Relaxed structures: P4/nmm BaZrN2(001) on P-3m1 TiS2(0001)

3 cells of BaZrN2(001) on 5 of TiS2(0001), with [110] along [1-100]; the film is strained by +0.4% and −3.4% in the plane and +2.0% along its normal. The learned potential PET-MAD placed the film on the substrate, for up to three pairs of terminations. DFT then relaxed up to 6 Å on each side of the interface, with the rest of the substrate held and the rest of the film rigid, and the same atoms of each slab alone.

The interface (18 Ba, 36 N, 40 S, 20 Ti and 18 Zr atoms), relaxed in r2SCAN+rVV10:
132
Lattice="0 5.9101 0 -8.5304 -2.955 0 0 0 60.48" pbc="T T F"
S -6.826 -1.976 7.087
S -5.12 0.979 7.087
S -1.708 0.979 7.087
S -3.414 3.934 7.087
S -0.002 3.934 7.087
Ti -6.829 -0.013 8.498
Ti -3.417 -0.013 8.498
Ti -5.123 2.942 8.498
Ti -1.711 2.942 8.498
Ti -0.005 5.897 8.498
S -5.12 -0.99 9.903
S -6.826 1.965 9.903
S -3.414 1.965 9.903
S -0.002 1.965 9.903
S -1.708 4.92 9.903
S -6.824 -1.97 12.813
S -5.118 0.985 12.813
S -1.706 0.985 12.813
S -3.412 3.94 12.813
S 0 3.94 12.813
Ti -6.824 0 14.219
Ti -3.412 0 14.219
Ti 0 0 14.219
Ti -5.118 2.955 14.219
Ti -1.706 2.955 14.219
S -5.118 -0.985 15.626
S -6.824 1.97 15.626
S -3.412 1.97 15.626
S 0 1.97 15.626
S -1.706 4.925 15.626
S -6.824 -1.97 18.537
S -5.118 0.985 18.537
S -1.706 0.985 18.537
S -3.412 3.94 18.537
S 0 3.94 18.537
Ti -6.824 0 19.943
Ti -3.412 0 19.943
Ti 0 0 19.943
Ti -5.118 2.955 19.943
Ti -1.706 2.955 19.943
S -5.118 -0.985 21.35
S -6.824 1.97 21.35
S -3.412 1.97 21.35
S 0 1.97 21.35
S -1.706 4.925 21.35
S -6.819 -1.977 24.259
S -8.529 0.973 24.259
S -5.118 0.979 24.263
S -1.706 0.978 24.259
S -3.409 3.934 24.262
Ti -6.822 -0.002 25.649
Ti -3.408 0.008 25.642
Ti -8.526 2.946 25.634
Ti -5.115 2.962 25.645
Ti -1.701 2.955 25.65
S -8.522 -1.014 27.082
S -5.101 -0.969 27.097
S -6.83 1.96 27.103
S -3.417 1.99 27.092
S -1.696 4.921 27.105
Ba -2.968 0.451 29.881
Ba -5.801 3.441 29.883
Ba -0.117 3.546 29.853
N -0.111 0.432 30.501
N -5.796 0.499 30.498
N -2.961 3.48 30.497
Zr -5.803 0.491 32.464
Zr -0.115 0.488 32.466
Zr -2.958 3.448 32.463
N -7.222 -0.989 33.273
N -4.379 -0.987 33.265
N -7.224 1.966 33.27
N -4.38 1.968 33.27
N -1.537 1.967 33.262
N -1.536 4.922 33.28
Zr -2.959 0.491 33.989
Zr -5.802 3.445 33.99
Zr -0.116 3.444 33.99
N -2.959 0.489 36.002
N -5.802 3.444 36.002
N -0.116 3.444 36.002
Ba -5.802 0.491 36.219
Ba -0.115 0.491 36.219
Ba -2.958 3.446 36.219
Ba -2.959 0.491 38.787
Ba -5.802 3.446 38.787
Ba -0.115 3.446 38.787
N -5.803 0.488 39.004
N -0.116 0.488 39.004
N -2.959 3.443 39.004
Zr -5.803 0.488 41.007
Zr -0.116 0.488 41.007
Zr -2.959 3.443 41.007
N -7.225 -0.988 41.766
N -4.381 -0.99 41.767
N -7.224 1.965 41.767
N -4.382 1.967 41.766
N -1.537 1.965 41.767
N -1.538 4.922 41.766
Zr -2.96 0.489 42.527
Zr -5.803 3.444 42.527
Zr -0.116 3.445 42.527
N -2.959 0.489 44.529
N -5.802 3.444 44.529
N -0.116 3.444 44.529
Ba -5.802 0.491 44.746
Ba -0.115 0.491 44.746
Ba -2.958 3.446 44.746
Ba -2.959 0.491 47.313
Ba -5.802 3.446 47.313
Ba -0.115 3.446 47.313
N -5.803 0.488 47.531
N -0.116 0.488 47.531
N -2.959 3.443 47.531
Zr -5.802 0.487 49.532
Zr -0.115 0.487 49.532
Zr -2.958 3.442 49.532
N -7.223 -0.993 50.276
N -4.38 -0.994 50.276
N -7.224 1.962 50.276
N -4.38 1.962 50.276
N -1.537 1.961 50.276
N -1.536 4.917 50.276
Zr -2.958 0.486 51.041
Zr -5.801 3.441 51.041
Zr -0.114 3.441 51.041
N -2.958 0.479 53.026
N -5.802 3.434 53.026
N -0.115 3.434 53.026
Ba -5.792 0.493 53.428
Ba -0.105 0.493 53.428
Ba -2.949 3.448 53.428

The strained slab of P4/nmm BaZrN2(001) alone (18 Ba, 36 N and 18 Zr atoms), relaxed in r2SCAN+rVV10:
72
Lattice="0 5.9101 0 -8.5304 -2.955 0 0 0 38.4" pbc="T T F"
Ba -2.955 0.527 7.64
Ba -5.798 3.482 7.635
Ba -0.11 3.483 7.642
N -5.805 0.473 7.945
N -0.117 0.473 7.944
N -2.964 3.427 7.944
Zr -5.803 0.491 9.932
Zr -0.115 0.491 9.93
Zr -2.96 3.445 9.931
N -7.224 -0.988 10.693
N -4.382 -0.988 10.693
N -7.226 1.967 10.692
N -4.381 1.967 10.695
N -1.539 1.967 10.69
N -1.537 4.922 10.69
Zr -2.959 0.489 11.447
Zr -5.803 3.444 11.448
Zr -0.116 3.444 11.447
N -2.96 0.485 13.446
N -5.804 3.44 13.446
N -0.117 3.44 13.446
Ba -5.803 0.487 13.663
Ba -0.116 0.487 13.663
Ba -2.96 3.442 13.663
Ba -2.96 0.487 16.23
Ba -5.803 3.443 16.23
Ba -0.116 3.442 16.23
N -5.804 0.484 16.448
N -0.117 0.484 16.448
N -2.961 3.439 16.448
Zr -5.804 0.484 18.45
Zr -0.117 0.484 18.45
Zr -2.961 3.439 18.45
N -7.226 -0.992 19.21
N -4.382 -0.994 19.21
N -7.226 1.962 19.21
N -4.383 1.963 19.21
N -1.539 1.962 19.21
N -1.539 4.918 19.21
Zr -2.961 0.485 19.971
Zr -5.804 3.441 19.971
Zr -0.117 3.441 19.971
N -2.96 0.485 21.973
N -5.804 3.44 21.973
N -0.117 3.44 21.973
Ba -5.803 0.487 22.19
Ba -0.116 0.487 22.19
Ba -2.96 3.442 22.19
Ba -2.96 0.487 24.757
Ba -5.803 3.443 24.757
Ba -0.116 3.442 24.757
N -5.804 0.484 24.975
N -0.117 0.484 24.975
N -2.961 3.439 24.975
Zr -5.803 0.483 26.975
Zr -0.116 0.483 26.975
Zr -2.959 3.438 26.975
N -7.224 -0.997 27.72
N -4.381 -0.997 27.72
N -7.225 1.958 27.72
N -4.381 1.958 27.72
N -1.538 1.958 27.72
N -1.538 4.913 27.72
Zr -2.959 0.482 28.484
Zr -5.803 3.437 28.484
Zr -0.116 3.437 28.484
N -2.959 0.475 30.47
N -5.803 3.43 30.47
N -0.116 3.43 30.47
Ba -5.793 0.489 30.872
Ba -0.107 0.489 30.872
Ba -2.95 3.444 30.872
